Relaxed structures from a DFT study of a Si dangling bond (backed by two N and one O) near the interface of Si2N2O on Si(001)

They can include metastable forms and reference structures, such as a clean host or a free molecule. Learned potentials proposed many of the starting structures, and made any amorphous part.

A reaction's end (H9N50O25Si161, net moment 1 μB), relaxed in HSE06:
245
Lattice="11.5491 0 0 0 11.5491 0 -0.0578 0.2343 28.0609" pbc="T T T"
O 7.349 7.496 0.108
N 11.329 0.237 0.165
N 3.506 3.328 0.376
Si 9.512 3.913 0.731
Si 6.549 11.505 0.676
Si 1.382 0.338 0.892
Si 5.882 7.636 0.862
Si 1.358 7.766 0.916
Si 9.707 0.109 0.977
Si 5.096 3.689 0.963
Si 10.474 7.808 1.018
Si 2.08 4.021 1.144
Si 1.892 9.811 2.042
Si 5.818 1.805 2.137
Si 9.626 5.868 2.098
Si 5.96 9.654 2.092
Si 5.583 5.717 2.198
Si 9.534 2.064 2.257
Si 9.756 9.687 2.255
Si 1.674 2.086 2.416
Si 1.922 5.981 2.371
Si 3.896 9.763 3.377
Si 3.805 1.913 3.496
Si 7.643 5.815 3.455
Si 7.635 1.992 3.604
Si 11.477 5.776 3.607
Si 7.783 9.623 3.568
Si 0.091 9.751 3.62
Si 11.364 2.042 3.75
Si 3.825 5.934 3.699
Si 3.825 0.043 4.892
Si 3.834 3.882 4.871
Si 7.674 3.941 4.905
Si 7.683 7.708 4.914
Si 11.533 7.768 4.919
Si 3.864 7.904 4.917
Si 7.7 11.581 4.915
Si 11.513 0.076 5.018
Si 11.479 3.947 5.056
Si 1.925 0.071 6.302
Si 5.757 0.062 6.258
Si 1.931 3.895 6.275
Si 5.743 3.937 6.252
Si 9.544 3.938 6.343
Si 1.923 7.789 6.274
Si 5.768 7.805 6.3
Si 9.604 7.751 6.299
Si 9.579 11.594 6.339
Si 5.761 2.009 7.611
Si 1.94 5.829 7.612
Si 5.735 5.843 7.637
Si 1.923 1.997 7.655
Si 9.581 1.995 7.669
Si 9.587 5.843 7.692
Si 1.898 9.699 7.66
Si 5.762 9.725 7.665
Si 9.577 9.675 7.688
Si -0.019 2 8.998
Si 3.848 2.022 8.996
Si 7.656 2.006 9.015
Si 0.012 5.8 8.982
Si 3.823 5.818 9.014
Si 7.649 5.833 9.028
Si 3.83 9.716 9.021
Si 11.529 9.69 9.023
Si 7.658 9.721 9.055
Si 0.006 7.721 10.321
Si 3.826 7.755 10.33
Si -0.017 0.093 10.365
Si 3.837 0.125 10.367
Si 7.659 0.118 10.409
Si -0.005 3.898 10.398
Si 3.817 3.904 10.416
Si 7.661 3.902 10.413
Si 7.643 7.764 10.358
Si 9.614 7.727 11.631
Si 9.614 0.104 11.727
Si 1.913 0.162 11.723
Si 5.72 7.726 11.707
Si 1.919 7.756 11.691
Si 5.727 0.127 11.774
Si 1.895 3.896 11.815
Si 5.733 3.88 11.791
Si 9.612 3.891 11.762
Si 9.626 9.651 12.944
Si 1.909 9.738 12.951
Si 5.696 9.675 12.987
Si 5.745 5.816 13.111
Si 1.923 5.87 13.112
Si 9.576 5.86 13.053
Si 9.656 1.979 13.176
Si 1.889 1.993 13.261
Si 5.72 2.009 13.255
Si 7.67 9.542 14.201
Si 3.774 9.692 14.339
Si 0.002 9.819 14.274
Si 11.493 5.991 14.384
Si 7.733 1.94 14.526
Si 3.851 5.799 14.507
Si 7.677 5.781 14.459
Si 3.789 1.981 14.707
Si 11.516 2.034 14.689
Si 7.658 11.364 15.59
Si 3.775 7.799 15.722
Si 7.599 7.75 15.727
Si -0.023 7.994 15.666
Si -0.002 4.189 15.841
Si 7.819 3.897 15.891
Si 3.796 11.434 15.908
Si 11.439 11.483 15.934
Si 3.806 4 16.08
Si 9.553 8.218 16.909
Si 5.846 10.68 16.891
Si 1.851 7.859 17.083
Si 5.653 8.167 17.059
Si 5.9 3.67 17.218
Si 9.367 11.108 17.158
Si 9.731 4.427 17.306
Si 1.794 4.639 17.321
Si 1.826 11.093 17.256
O 9.304 0.989 18
N 1.685 6.297 18.026
N 1.905 9.437 17.979
N 9.103 9.585 18.045
N 6.105 2.186 18.232
H 10.056 3.348 18.259
O 5.334 7.251 18.425
O 1.487 3.489 18.472
Si 9.769 6.583 18.465
N 1.93 0.645 18.602
N 6.311 4.681 18.623
Si 6.16 0.494 18.715
N 8.264 7.156 19.098
Si 1.726 2.197 19.409
Si 5.512 5.969 19.426
Si 8.86 1.448 19.477
Si 6.651 3.244 19.487
Si 8.304 8.853 19.474
N 11.023 7.037 19.643
N 4.863 11.217 19.598
Si 3.316 0.336 19.702
Si 1.118 6.548 19.681
Si 1.661 9.447 19.683
N 7.499 0.483 19.868
N 3.366 2.044 19.945
N 8.258 3.014 19.942
H 7.917 6.681 19.925
O 6.823 9.396 19.927
N 4.119 5.121 19.993
O 0.087 9.646 20.032
N 2.11 7.902 20.335
O 10.131 1.161 20.438
Si 4.117 3.401 20.639
N 2.531 10.619 20.606
Si 10.849 8.395 20.718
Si 5.519 10.022 20.745
O 5.699 3.061 20.797
N 1.351 5.302 20.777
O 6.255 6.476 20.844
N 0.819 2.479 20.93
N 9.234 8.8 20.936
Si 3.008 5.463 21.237
N 4.729 8.606 21.428
Si 7.496 0.344 21.584
Si 10.858 2.056 21.58
Si 8.46 3.274 21.66
O 10.075 3.496 21.755
Si 1.349 3.891 21.784
Si 3.08 8.13 21.797
N 3.067 3.867 21.866
N 6.03 11.145 21.987
Si 5.902 7.472 22.112
O -0.035 8.179 22.186
Si 2.423 10.769 22.281
N 8.715 10.988 22.335
N 8.058 1.776 22.471
N 3.074 6.578 22.502
Si 8.687 9.304 22.475
H 6.813 4.303 22.625
N 7.172 8.489 22.739
O 3.617 11.701 22.745
H 6.08 4.346 22.804
O 1.086 11.439 22.835
N 2.575 9.245 22.982
Si 5.136 0.311 23.233
N 10.761 1.425 23.205
Si 9.148 0.724 23.402
N 5.168 2.018 23.399
H 6.045 2.516 23.407
N 0.806 4.265 23.433
N 5.367 6.474 23.511
H 6.797 8.819 23.627
Si 11.087 8.071 23.745
Si 0.822 1.096 23.885
O 7.935 6.059 23.873
N 10.52 6.498 23.948
N 9.732 9.136 23.909
N 2.202 2.142 23.958
Si 3.771 5.997 23.995
Si 3.873 2.612 24.301
N 3.502 4.329 24.431
Si 11.311 5.1 24.421
Si 6.522 6.02 24.64
Si 2.178 9.349 24.639
Si 1.895 3.697 24.671
Si 9.198 5.942 24.832
N 0.864 8.211 24.846
N 5.42 11.357 24.831
H 1.748 10.685 24.931
N 8.534 11.586 24.903
N 9.869 4.358 25.025
H 5.214 10.421 25.153
O 6.536 4.545 25.307
Si 9.221 10.054 25.276
O 0.572 0.731 25.447
N 3.19 6.798 25.411
O 3.431 9.305 25.743
O 6.449 7.186 25.776
N 0.678 5.521 25.864
Si 1.498 6.985 25.876
N 4.13 2.089 25.97
Si 5.429 0.997 26.066
N 6.874 1.981 26.136
O 8.117 9.215 26.133
O 8.909 6.692 26.246
N 9.801 1.751 26.325
N 1.648 3.249 26.337
O 10.431 10.508 26.269
Si 8.264 0.999 26.367
Si 10.984 0.492 26.539
Si 9.767 3.443 26.456
Si 6.884 3.641 26.628
Si 7.717 7.735 26.618
Si 3.53 7.954 26.655
Si 2.948 2.439 27.151
Si 0.806 4.421 27.256
N 8.384 3.887 27.385
N 1.97 7.672 27.396
O 5.457 11.696 27.464
O 5.804 4.21 27.64
N 10.798 3.99 27.702
O 4.695 8.018 27.738
H 10.014 8.172 27.666
O 2.406 1.022 27.793
N 8.146 0.308 28.004

A reaction's end (H9N50O25Si161, net moment 1 μB), relaxed in HSE06:
245
Lattice="11.5491 0 0 0 11.5491 0 -0.0578 0.2343 28.0609" pbc="T T T"
O 7.348 7.5 0.107
N 11.327 0.232 0.165
N 3.505 3.326 0.373
Si 9.507 3.912 0.729
Si 6.546 11.503 0.676
Si 1.379 0.335 0.893
Si 5.881 7.638 0.862
Si 1.358 7.764 0.915
Si 9.704 0.105 0.978
Si 5.097 3.692 0.952
Si 10.473 7.807 1.016
Si 2.08 4.02 1.143
Si 1.89 9.808 2.042
Si 5.818 1.808 2.131
Si 9.624 5.867 2.096
Si 5.958 9.654 2.095
Si 5.583 5.717 2.194
Si 9.532 2.062 2.256
Si 9.755 9.685 2.257
Si 1.673 2.085 2.415
Si 1.921 5.979 2.37
Si 3.894 9.762 3.377
Si 3.805 1.915 3.492
Si 7.642 5.815 3.453
Si 7.633 1.992 3.602
Si 11.475 5.775 3.606
Si 7.782 9.622 3.57
Si 0.09 9.751 3.621
Si 11.363 2.043 3.749
Si 3.825 5.933 3.697
Si 3.826 0.044 4.891
Si 3.833 3.882 4.87
Si 7.673 3.941 4.904
Si 7.681 7.707 4.914
Si 11.532 7.767 4.919
Si 3.864 7.903 4.917
Si 7.699 11.581 4.915
Si 11.513 0.076 5.018
Si 11.478 3.947 5.055
Si 1.925 0.072 6.301
Si 5.757 0.062 6.257
Si 1.93 3.895 6.274
Si 5.742 3.937 6.252
Si 9.543 3.938 6.342
Si 1.923 7.789 6.274
Si 5.767 7.805 6.3
Si 9.603 7.751 6.299
Si 9.578 11.595 6.338
Si 5.76 2.01 7.611
Si 1.94 5.829 7.612
Si 5.734 5.843 7.637
Si 1.923 1.998 7.655
Si 9.58 1.995 7.669
Si 9.586 5.843 7.692
Si 1.898 9.7 7.659
Si 5.762 9.725 7.665
Si 9.576 9.676 7.687
Si -0.019 2.001 8.997
Si 3.848 2.023 8.995
Si 7.656 2.006 9.015
Si 0.012 5.801 8.982
Si 3.823 5.818 9.014
Si 7.648 5.834 9.028
Si 3.829 9.716 9.02
Si 11.529 9.691 9.022
Si 7.657 9.722 9.055
Si 0.006 7.722 10.321
Si 3.826 7.756 10.33
Si -0.017 0.094 10.364
Si 3.837 0.126 10.367
Si 7.659 0.118 10.409
Si -0.005 3.899 10.398
Si 3.817 3.905 10.417
Si 7.661 3.902 10.413
Si 7.643 7.765 10.358
Si 9.615 7.728 11.632
Si 9.614 0.105 11.727
Si 1.913 0.163 11.723
Si 5.72 7.727 11.707
Si 1.918 7.758 11.692
Si 5.727 0.128 11.774
Si 1.894 3.897 11.815
Si 5.733 3.881 11.791
Si 9.612 3.892 11.762
Si 9.627 9.653 12.944
Si 1.909 9.74 12.951
Si 5.696 9.676 12.987
Si 5.746 5.818 13.111
Si 1.923 5.871 13.113
Si 9.576 5.86 13.054
Si 9.657 1.98 13.177
Si 1.889 1.994 13.261
Si 5.72 2.01 13.255
Si 7.67 9.542 14.201
Si 3.774 9.694 14.339
Si 0.003 9.822 14.275
Si 11.494 5.992 14.386
Si 7.733 1.941 14.526
Si 3.851 5.8 14.506
Si 7.677 5.781 14.46
Si 3.789 1.982 14.707
Si 11.516 2.036 14.69
Si 7.658 11.366 15.59
Si 3.775 7.801 15.721
Si 7.599 7.751 15.728
Si -0.022 7.996 15.666
Si -0.001 4.19 15.844
Si 7.818 3.897 15.893
Si 3.796 11.435 15.909
Si 11.44 11.486 15.937
Si 3.806 4.002 16.08
Si 9.554 8.222 16.908
Si 5.847 10.68 16.892
Si 1.852 7.861 17.084
Si 5.654 8.167 17.059
Si 5.899 3.668 17.22
Si 9.367 11.111 17.159
Si 9.731 4.428 17.307
Si 1.796 4.64 17.323
Si 1.828 11.096 17.259
O 9.298 0.993 18.001
N 1.687 6.299 18.027
N 1.906 9.44 17.981
N 9.103 9.587 18.045
N 6.098 2.185 18.238
H 10.053 3.352 18.264
O 5.332 7.249 18.423
O 1.494 3.491 18.476
Si 9.77 6.586 18.463
N 1.935 0.649 18.605
N 6.311 4.68 18.625
Si 6.159 0.492 18.717
N 8.264 7.158 19.097
Si 1.731 2.2 19.414
Si 5.511 5.968 19.425
Si 8.857 1.447 19.48
Si 6.652 3.243 19.488
Si 8.305 8.854 19.474
N 11.024 7.038 19.643
N 4.863 11.214 19.598
Si 3.318 0.337 19.707
Si 1.119 6.549 19.681
Si 1.663 9.448 19.685
N 7.498 0.479 19.869
N 8.255 3.008 19.948
H 7.915 6.682 19.922
O 6.822 9.393 19.928
N 3.371 2.045 19.956
N 4.12 5.119 19.998
O 0.088 9.646 20.033
N 2.111 7.902 20.336
O 10.129 1.16 20.439
N 2.532 10.62 20.608
Si 4.122 3.402 20.652
Si 10.85 8.395 20.718
Si 5.52 10.022 20.746
O 5.709 3.07 20.812
N 1.351 5.304 20.778
O 6.257 6.479 20.839
N 0.815 2.482 20.93
N 9.235 8.801 20.935
Si 3.007 5.462 21.239
N 4.729 8.605 21.43
Si 7.494 0.346 21.587
Si 10.854 2.058 21.581
Si 8.453 3.264 21.658
O 10.062 3.489 21.765
Si 1.345 3.892 21.785
Si 3.081 8.129 21.798
N 3.063 3.867 21.87
N 6.029 11.144 21.988
H 7.727 4.451 22.091
Si 5.905 7.472 22.109
O -0.035 8.176 22.186
Si 2.422 10.769 22.283
N 8.712 10.988 22.336
N 8.048 1.779 22.476
N 3.076 6.578 22.503
Si 8.688 9.305 22.474
H 5.872 4.399 22.728
N 7.174 8.487 22.738
O 3.615 11.702 22.747
O 1.084 11.436 22.836
N 2.576 9.244 22.983
Si 5.134 0.31 23.234
N 10.758 1.422 23.206
Si 9.142 0.726 23.401
N 5.167 2.017 23.402
H 6.039 2.524 23.404
N 0.803 4.263 23.433
N 5.373 6.462 23.505
H 6.8 8.815 23.627
Si 11.087 8.071 23.746
Si 0.817 1.093 23.886
O 7.937 6.062 23.878
N 9.733 9.135 23.908
N 2.198 2.138 23.96
Si 3.77 5.989 23.995
N 10.52 6.498 23.951
Si 3.87 2.611 24.303
N 3.495 4.325 24.436
Si 11.31 5.098 24.423
Si 6.523 6.001 24.637
Si 2.179 9.348 24.64
Si 1.889 3.693 24.673
Si 9.2 5.942 24.837
N 0.865 8.209 24.846
N 5.415 11.353 24.832
H 1.75 10.684 24.932
N 8.53 11.584 24.902
N 9.868 4.357 25.026
H 5.206 10.417 25.152
O 6.54 4.517 25.283
Si 9.213 10.051 25.274
O 0.566 0.722 25.447
N 3.193 6.797 25.409
O 3.431 9.303 25.744
O 6.442 7.155 25.786
N 0.68 5.518 25.864
Si 1.501 6.982 25.875
N 4.127 2.085 25.971
Si 5.424 0.991 26.068
N 6.87 1.971 26.141
O 8.101 9.205 26.117
N 9.797 1.747 26.327
N 1.641 3.243 26.339
O 8.91 6.691 26.25
O 10.419 10.502 26.274
Si 8.261 0.993 26.369
Si 10.979 0.486 26.539
Si 9.764 3.44 26.456
Si 6.881 3.633 26.621
Si 7.71 7.727 26.615
Si 3.531 7.952 26.655
Si 2.944 2.436 27.151
Si 0.803 4.418 27.257
N 8.379 3.884 27.382
N 1.972 7.668 27.395
O 5.453 11.688 27.467
O 5.799 4.215 27.625
N 10.794 3.989 27.701
O 4.695 8.02 27.738
H 10.012 8.175 27.665
O 2.404 1.018 27.795
N 8.143 0.302 28.005
